Relaxed structures: amorphous In61Ga21Mg18 oxide

A learned potential made each cell by melting and quenching, and DFT then relaxed it at 0 K.

A cell of the glass, with its volume free (Ga9In25Mg7O58), relaxed in r2SCAN+rVV10:
99
Lattice="10.8461 0 0 0 10.8461 0 0 0 10.8461" pbc="T T T"
O 1.129 3.924 0.031
In 9.906 3.066 0.053
Mg 1.673 0.638 0.161
O 8.079 7.394 0.204
In 6.274 2.294 0.709
O 9.187 4.915 0.838
O 4.875 6.227 0.798
In 9.947 8.311 0.776
Ga 3.152 3.552 0.873
In 6.232 7.854 0.857
O 5.597 9.784 0.867
In 0.424 5.451 1.267
Ga 3.049 6.794 1.278
O 2.556 1.899 1.404
O 9.132 10.133 1.381
O 4.866 3.473 1.585
O 1.286 10.15 1.56
O 1.216 7.35 1.848
O 10.299 2.33 2.004
O 2.597 5.018 2.004
O 6.55 1.159 2.414
Mg 5.584 5.025 2.442
In 10.46 0.33 2.589
O 3.775 7.981 2.556
Ga 5.543 10.512 2.599
In 8.479 5.679 2.651
O 6.633 6.772 2.695
O 9.393 7.653 2.8
Ga 2.441 9.31 2.78
O 7.224 4.063 2.871
Ga 2.773 1.431 3.182
O 3.747 10.684 3.156
O 10.557 5.17 3.296
O 6.316 9.294 3.832
O 1.071 1.191 3.932
In 10.589 3.104 3.944
In 0.385 7.264 3.963
In 6.989 2.412 4.071
In 2.807 4.669 4.082
In 5.259 7.417 4.153
In 8.389 8.898 4.317
O 1.465 9.057 4.313
O 3.518 2.672 4.357
O 4.769 5.342 4.376
O 9.679 10.481 4.425
O 8.927 2.244 4.678
O 2.087 6.426 4.83
O 5.977 0.926 5.134
O 1.339 3.693 5.314
Mg 0.768 10.542 5.345
O 9.767 7.672 5.452
O 6.947 6.431 5.848
Mg 5.76 9.957 5.755
Mg 9.118 0.876 6.025
O 4.701 8.208 6.02
Ga 2.764 2.425 6.132
O 6.784 3.37 6.13
O 9.528 4.753 6.213
Ga 8.795 6.389 6.304
O 2.159 0.701 6.443
O 7.521 9.203 6.382
In 5.489 4.854 6.451
In 2.824 7.199 6.546
Ga 5.946 1.584 6.863
Ga 0.361 4.182 6.877
O 10.342 2.415 6.977
O 10.442 10.568 7.023
O 4.397 2.691 7.136
O 7.713 1.316 7.47
In 8.449 3.271 7.461
O 3.969 5.752 7.547
O 5.072 10.723 7.538
In 6.45 7.663 7.558
O 1.038 5.918 7.676
O 2.177 8.707 7.746
Mg 3.143 10.387 7.692
O 1.844 3.17 7.833
In 9.136 9.241 7.868
O 8.67 7.19 8.005
In 0.723 1.194 8.143
O 6.58 5.524 8.62
Mg 3.801 2.228 8.991
O 9.492 4.148 9.02
In 1.032 7.771 9.148
O 2.532 0.659 9.229
In 1.936 4.808 9.179
O 5.424 8.114 9.323
O 7.722 9.873 9.297
In 4.741 5.956 9.561
In 5.717 10.301 9.56
In 8.626 5.895 9.738
O 10.456 9.259 9.662
O 5.256 1.415 9.992
O 3.716 3.984 9.954
O 10.772 1.248 10.121
O 2.657 6.698 10.212
In 8.953 0.209 10.387
O 10.665 6.647 10.395
O 8.076 2.077 10.637

A cell of the glass, with its volume free (Ga8In26Mg8O59), relaxed in r2SCAN+rVV10:
101
Lattice="10.984 0 0 0 10.984 0 0 0 10.984" pbc="T T T"
O 1.224 7.588 0.098
Mg 4.093 1.92 0.225
O 3.636 3.855 0.228
In 0.138 9.359 0.19
Ga 1.032 1.128 0.488
O 7.4 10.448 0.515
Ga 8.129 8.743 0.821
O 8.964 5.332 1.136
Mg 2.006 3.928 1.233
O 4.041 6.334 1.184
O 0.686 5.302 1.269
In 8.93 0.723 1.385
O 0.754 2.545 1.602
Ga 4.608 4.646 1.643
O 6.928 7.654 1.613
O 1.288 10.647 1.596
O 3.305 8.685 1.668
Ga 5.808 10.899 1.685
O 6.401 4.344 1.863
O 9.533 9.638 1.873
In 1.83 7.011 2.015
O 3.973 0.903 2.179
Mg 10.176 4.173 2.166
Ga 2.904 10.282 2.462
In 4.908 7.677 2.627
O 9.347 2.286 2.673
In 7.642 6.011 2.682
O 6.87 0.96 2.825
O 3.301 3.909 2.847
O 5.451 9.665 3.017
O 0.549 7.838 3.394
In 0.277 2.061 3.599
In 7.451 2.798 3.709
O 8.609 4.531 3.8
O 3.034 6.694 3.751
In 4.1 2.152 3.948
O 0.34 4.17 3.903
In 9.996 9.071 3.881
O 6.027 6.569 4.049
O 8.917 7.158 4.262
O 2.663 9.88 4.278
O 10.661 0.292 4.504
O 5.636 3.461 4.531
In 2.249 4.809 4.535
O 2.107 1.964 4.693
In 6.338 10.589 4.669
O 8.25 9.729 4.843
In 10.049 5.538 4.986
In 1.934 7.956 5.07
O 4.944 0.908 5.428
Mg 5.288 5.18 5.41
In 1.516 0.069 5.495
O 8.01 1.665 5.521
In 7.269 7.647 5.494
Mg 9.216 0.147 5.839
O 0.914 6.101 5.81
O 0.324 9.081 5.971
O 3.478 5.085 6.116
O 6.056 9.167 6.284
O 9.181 4.619 6.68
O 6.104 6.311 6.803
Ga 8.443 2.823 6.884
O 2.913 8.054 7.002
In 5.538 1.776 7.213
O 8.436 7.541 7.418
O 1.232 0.566 7.485
O 6.9 3.412 7.628
In 2.181 5.898 7.629
O 9.219 10.267 7.605
Mg 4.813 7.568 7.725
In 10.379 8.259 7.732
O 9.886 2.175 7.838
O 4.166 3.088 7.977
In 7.368 9.489 7.964
O 3.92 0.256 8.113
In 7.62 5.586 8.075
In 2.291 9.719 8.177
In 2.475 2.027 8.316
O 1.565 3.919 8.323
In 10.571 4.18 8.251
O 6.664 0.492 8.514
O 0.228 6.415 8.561
Mg 10.441 0.407 8.662
O 3.715 6.307 9.025
O 0.413 9.53 9.048
O 5.827 8.729 9.059
In 4.714 4.463 9.418
O 9.136 4.875 9.54
Ga 4.788 10.214 9.452
O 6.466 5.49 9.806
O 3.284 9.253 9.891
Ga 6.81 1.275 10.171
O 2.368 1.528 10.336
O 5.777 2.793 10.393
Mg 3.309 7.5 10.641
O 9.376 8.126 10.583
O 10.458 0.442 10.721
In 10.431 6.256 10.702
O 5.185 0.313 10.919
O 8.256 2.114 10.938
In 7.569 4.126 10.969

A cell of the glass, with its volume free (Ga9In25Mg7O58), relaxed in r2SCAN+rVV10:
99
Lattice="10.8117 0 0 0 10.8117 0 0 0 10.8117" pbc="T T T"
O 8.637 4 0.045
O 5.687 3.435 0.129
O 0.7 5.53 0.274
In 2.93 9.667 0.366
In 8.577 10.063 0.623
Mg 9.725 2.415 0.717
O 6.713 6.109 0.682
O 3.476 5.315 0.843
In 6.164 1.684 0.948
O 4.916 10.795 0.983
O 2.114 2.743 1.064
Ga 0.205 7.358 1.066
O 4.132 8.047 1.079
Ga 1.244 4.303 1.494
In 6.106 7.97 1.619
In 5.233 4.601 1.797
In 8.409 5.209 1.777
O 10.084 8.985 1.854
O 9.418 0.862 1.972
Ga 3.192 6.783 2.011
O 2.152 10.663 2.006
O 10.31 3.665 2.141
O 7.373 9.599 2.345
O 9.879 6.457 2.404
O 1.571 7.434 2.527
In 2.892 1.656 2.732
O 6.987 4.212 2.827
In 0.273 10.566 2.801
O 6.617 1.499 2.941
In 5.535 10.499 3.135
O 4.225 3.214 3.199
O 1.823 4.767 3.184
O 7.166 6.984 3.189
O 4.347 5.965 3.359
In 8.839 8.19 3.414
Mg 8.258 0.642 3.699
O 4.781 8.629 3.676
O 0.952 1.746 3.834
Ga 10.417 3.074 3.879
In 0.495 6.184 4.02
O 3.832 0.384 4.193
Ga 3.377 4.558 4.186
Mg 3.101 9.265 4.516
O 8.827 2.363 4.642
In 6.848 3.24 4.587
O 1.251 9.946 4.662
O 9.28 9.935 4.685
In 5.848 7.207 4.764
O 9.786 7.236 5.008
O 10.682 4.419 5.106
O 6.714 10.636 5.067
O 1.666 7.076 5.62
In 1.285 0.973 5.775
O 2.838 4.163 5.883
O 5.564 2.483 5.962
O 7.66 4.823 6.024
In 0.239 8.678 5.978
In 4.984 0.448 6.05
Ga 7.97 9.677 6.088
O 7.312 7.953 6.214
O 4.88 6.298 6.268
O 3.766 9.388 6.442
In 9.287 3.552 6.607
Mg 8.821 6.578 6.683
O 3.074 1.31 6.809
O 10.779 2.09 6.862
In 1.501 5.406 6.94
In 4.037 3.135 7.28
Mg 6.296 5.527 7.381
O 9.903 8.004 7.538
O 0.851 10.247 7.501
O 8.444 10.765 7.511
O 10.388 5.108 7.688
In 4.103 7.695 7.679
In 2.876 10.505 8.136
O 5.548 0.448 8.155
O 8.176 2.662 8.293
Ga 7.248 1.083 8.369
O 5.407 4.141 8.425
O 2.643 6.37 8.378
In 10.204 0.957 8.471
O 7.898 5.76 8.68
O 2.704 3.536 8.933
O 5.437 6.735 8.996
In 10.691 8.623 9.258
O 3.975 9.199 9.293
Mg 7.099 3.909 9.544
In 3.912 5.211 9.624
In 9.923 5.248 9.693
Ga 7.11 6.989 9.839
O 2.436 0.594 9.92
O 0.031 2.421 9.908
Mg 5.65 10.108 9.886
O 9.974 10.408 9.985
Ga 1.878 2.324 10.07
O 7.292 0.707 10.29
O 9.547 7.226 10.473
O 6.993 8.735 10.506
O 1.327 8.373 10.679

A cell of the glass, with its volume free (Ga9In25Mg8O59), relaxed in r2SCAN+rVV10:
101
Lattice="10.8509 0 0 0 10.8509 0 0 0 10.8509" pbc="T T T"
O 4.813 2.138 0.065
In 6.889 2.791 0.132
Mg 1.974 6.189 0.237
O 3.009 10.04 0.184
O 7.622 0.841 0.431
In 10.121 7.828 0.62
In 10.806 0.912 0.707
Ga 10.047 4.361 0.696
O 8.207 4.549 0.892
In 3.493 0.946 1.171
O 3.198 4.86 1.159
O 0.115 9.666 1.188
O 3.043 7.597 1.279
O 0.49 5.498 1.436
Ga 1.999 9.112 1.636
O 10.746 2.87 1.654
O 6.237 6.48 1.914
O 7.644 9.456 1.925
O 6.651 2.765 2.319
O 9.433 7.026 2.371
In 7.418 0.635 2.477
In 1.782 4.008 2.482
Mg 4.133 6.298 2.468
O 5.125 0.444 2.646
O 9.6 0.77 2.609
O 1.981 10.748 2.557
O 2.926 2.306 2.738
In 7.045 4.744 2.799
Mg 0.319 6.453 3.218
In 7.697 7.828 3.161
O 1.154 8.283 3.274
In 4.877 2.512 3.442
Ga 10.216 2.336 3.487
In 10.648 9.935 3.493
O 4.992 4.545 3.695
O 2.238 5.684 3.736
O 8.684 3.298 4.183
O 0.557 3.566 4.162
In 2.353 0.792 4.373
O 7.552 5.983 4.461
O 4.299 6.967 4.52
O 7.229 0.702 4.566
O 6.437 8.733 4.555
O 9.208 8.943 4.589
In 5.212 10.425 4.597
O 0.305 0.903 4.691
Ga 3.755 5.184 5.011
In 2.411 7.885 5.032
O 4.173 1.44 5.116
Ga 8.936 4.924 5.142
O 10.491 5.881 5.061
O 3.288 9.82 5.273
O 2.814 3.671 5.601
Ga 1.11 4.581 5.74
In 7.679 2.276 5.866
In 5.977 7.188 5.94
Mg 9.957 7.626 5.941
In 7.858 9.867 5.948
O 0.808 8.548 6.135
O 2.296 6.082 6.44
Mg 0.036 1.592 6.509
O 5.926 10.392 6.65
O 8.287 4.172 6.704
O 9.007 0.823 6.81
O 5.826 2.628 6.842
O 5.076 5.324 6.775
O 7.88 7.871 6.767
In 3.57 2.318 7.028
O 0.117 3.602 7.039
Mg 4.022 9.729 7.223
O 4.536 7.841 7.339
O 1.626 1.275 7.588
Ga 3.661 6.223 7.723
O 10.177 6.669 7.747
In 6.549 4.332 8.033
Mg 9.648 4.815 8.153
In 0.826 8.159 8.204
O 4.107 0.645 8.311
In 6.118 0.984 8.291
O 9.824 9.232 8.327
Ga 8.666 7.577 8.452
O 2.584 9.209 8.547
Ga 9.193 0.096 8.601
O 2.934 3.653 8.565
O 7.84 5.843 8.842
O 7.464 10.367 8.876
O 7.366 2.564 8.97
In 0.984 2.8 8.986
Mg 2.411 0.21 9.242
O 3.305 6.244 9.519
O 10.278 1.174 9.56
O 10.555 4.222 9.8
O 5.825 4.613 10.091
In 3.732 8.273 10.109
O 0.84 7.517 10.224
In 3.895 3.932 10.339
O 8.401 7.912 10.337
O 5.747 8.172 10.346
O 1.826 1.613 10.657
In 6.863 6.349 10.718
In 7.125 9.653 10.797

A cell of the glass, with its volume free (Ga9In25Mg7O58), relaxed in r2SCAN+rVV10:
99
Lattice="10.8851 0 0 0 10.8851 0 0 0 10.8851" pbc="T T T"
O 8.212 4.855 0.018
In 6.088 9.425 0.235
O 10.361 1.549 0.46
Mg 8.563 2.974 0.739
In 0.519 8.482 0.685
O 1.801 10.212 0.756
In 10 5.571 0.914
O 7.63 10.8 1.02
O 4.86 0.019 1.053
Ga 5.649 1.723 1.207
In 6.926 6.05 1.357
O 7.193 8.141 1.446
O 4.005 8.221 1.407
O 1.977 2.746 1.514
Ga 3.385 9.961 1.605
O 7.21 2.481 1.932
O 0.479 6.745 1.929
Ga 0.273 2.276 2.011
O 9.917 3.642 2.11
O 10.327 9.349 2.508
O 4.767 2.422 2.65
O 3.012 5.266 2.624
O 8.72 5.885 2.705
In 8.2 9.721 2.678
O 5.668 5.98 3.034
In 3.49 7.187 3.094
O 2.902 10.43 3.302
Mg 4.706 4.268 3.395
O 0.863 1.381 3.534
In 3.067 1.621 3.516
In 10.278 7.433 3.586
In 7.01 2.128 3.932
Ga 9.593 4.582 3.852
In 0.828 10.169 3.928
O 1.613 8.087 3.997
O 7.059 0.072 4.088
Ga 2.029 4.721 4.081
O 8.393 8.338 4.256
O 0.44 3.923 4.361
In 6.601 7.253 4.461
O 4.674 8.253 4.515
O 3.265 3.438 4.571
O 8.76 3.197 4.822
O 5.935 3.577 4.986
Mg 5.353 10.12 4.988
O 10 0.206 5.112
O 10.035 6.053 5.095
O 4.253 0.827 5.21
O 2.796 6.003 5.27
In 10.794 2.13 5.457
In 2.793 8.164 5.799
O 7.162 6.057 6.001
O 1.435 9.867 5.998
In 8.222 10.771 6.124
In 4.44 2.725 6.203
O 6.72 9.33 6.203
O 1.956 1.958 6.364
In 7.459 3.967 6.449
In 8.984 6.779 6.746
O 7.357 1.731 6.755
In 3.04 0.263 6.98
Ga 2.623 5.473 7.002
O 4.044 9.314 7.132
Ga 0.213 9.706 7.41
O 10.649 2.326 7.615
O 3.524 4.022 7.64
O 1.009 4.82 7.696
O 2.588 7.154 7.719
O 10.629 7.838 7.669
Ga 1.585 2.993 7.849
O 9.374 10.204 7.843
O 4.493 1.478 7.896
O 8.798 4.971 7.877
In 6.066 8.836 8.053
O 6.325 3.986 8.26
O 7.698 7.504 8.507
O 1.67 10.3 8.538
In 6.417 1.685 8.681
Mg 3.006 8.758 8.868
In 9.738 3.538 8.964
In 0.861 6.433 9.098
Mg 9.315 8.452 9.129
Mg 7.305 5.606 9.21
O 6.875 10.469 9.289
In 4.691 4.145 9.54
O 1.928 2.345 9.56
O 8.298 2.217 9.745
O 4.805 8.486 9.696
In 8.78 0.257 10.212
In 1.015 0.551 10.213
O 10.332 9.812 10.24
O 0.224 4.464 10.328
O 3.008 5.059 10.327
O 10.132 7.115 10.328
O 2.045 7.702 10.266
O 5.417 2.429 10.434
O 5.66 5.859 10.513
Mg 3.881 6.902 10.758
Ga 1.897 3.723 10.872

A cell of the glass, with its volume free (Ga8In26Mg8O59), relaxed in r2SCAN+rVV10:
101
Lattice="10.8677 0 0 0 10.8677 0 0 0 10.8677" pbc="T T T"
O 5.24 0.196 0.188
O 0.199 0.187 0.309
Ga 10.646 4.387 0.483
O 3.312 2.79 0.58
Ga 3.225 4.682 0.559
Mg 9.564 7.377 0.649
In 6.108 6.524 0.686
O 2.667 9.359 0.947
O 9.087 3.308 1.118
Ga 0.856 9.625 1.297
O 0.725 2.882 1.521
O 7.894 7.051 1.591
In 8.886 10.659 1.609
In 7.153 3.376 1.873
O 10.512 5.716 1.857
O 10.037 8.953 2.011
In 5.259 0.397 2.228
O 6.06 4.997 2.198
O 4.86 7.354 2.2
Ga 3.403 8.436 2.332
O 2.933 4.83 2.44
Mg 2.397 2.894 2.597
O 7.093 10.114 2.589
Ga 10.117 2.799 2.777
O 9.268 1.2 3.063
O 6.432 1.868 3.095
O 1.275 10.274 3.093
In 8.67 6.086 3.222
O 3.694 1.608 3.306
Mg 4.577 5.572 3.292
O 2.062 7.634 3.29
O 4.34 9.741 3.31
In 1.161 5.617 3.389
O 8.66 3.997 3.65
In 6.16 8.425 3.65
O 0.702 3.375 3.996
In 0.049 8.811 3.97
Mg 7.825 0.445 4.256
O 10.368 6.784 4.27
In 2.785 0.066 4.461
O 7.581 7.235 4.623
In 5.2 2.4 4.778
O 4.85 7.001 4.761
O 4.692 4.342 4.894
O 9.339 9.876 4.952
Mg 2.982 7.536 5.094
O 6.627 9.915 5.286
O 1.961 5.871 5.371
O 7.14 1.918 5.647
O 1.36 0.973 5.674
In 8.373 3.671 5.715
Ga 0.582 2.743 5.775
O 3.363 9.343 5.781
Ga 5.479 5.704 5.924
O 0.786 8.579 6.043
O 4.145 1.145 6.06
In 8.097 8.607 6.197
O 9.778 1.897 6.264
O 10.184 4.489 6.319
In 0.061 6.539 6.283
In 10.613 10.742 6.406
O 6.96 4.914 6.682
In 5.208 10.318 6.683
Mg 2.632 4.978 7
O 1.712 3.242 7.184
O 4.296 5.979 7.335
O 9.278 7.27 7.368
In 7.956 1.263 7.481
In 2.22 9.144 7.542
Mg 3.138 1.945 7.577
O 8.909 10.292 7.713
O 6.727 8.24 7.881
O 1.09 5.813 7.972
O 4.249 9.471 8.234
O 0.766 10.422 8.248
O 6.241 0.474 8.36
O 4.641 3.129 8.354
O 8.302 3.111 8.417
In 10.518 4.23 8.354
In 6.427 4.157 8.665
Ga 8.102 7.142 8.763
In 4.796 7.247 8.844
O 2.697 7.907 9.198
O 2.955 0.956 9.403
O 6.865 6.002 9.512
In 10.087 9.916 9.542
In 6.859 9.817 9.682
In 1.122 6.731 9.808
O 10.648 2.855 9.851
O 9.93 5.664 9.979
O 8.534 8.46 10.037
In 4.814 2.008 10.097
In 3.71 9.839 10.165
Mg 8.625 2.37 10.284
O 8.412 0.325 10.489
O 4.42 5.691 10.514
O 5.471 8.416 10.471
In 1.43 1.823 10.625
O 6.635 2.957 10.652
O 1.551 4.949 10.728
O 0.274 8.372 10.688
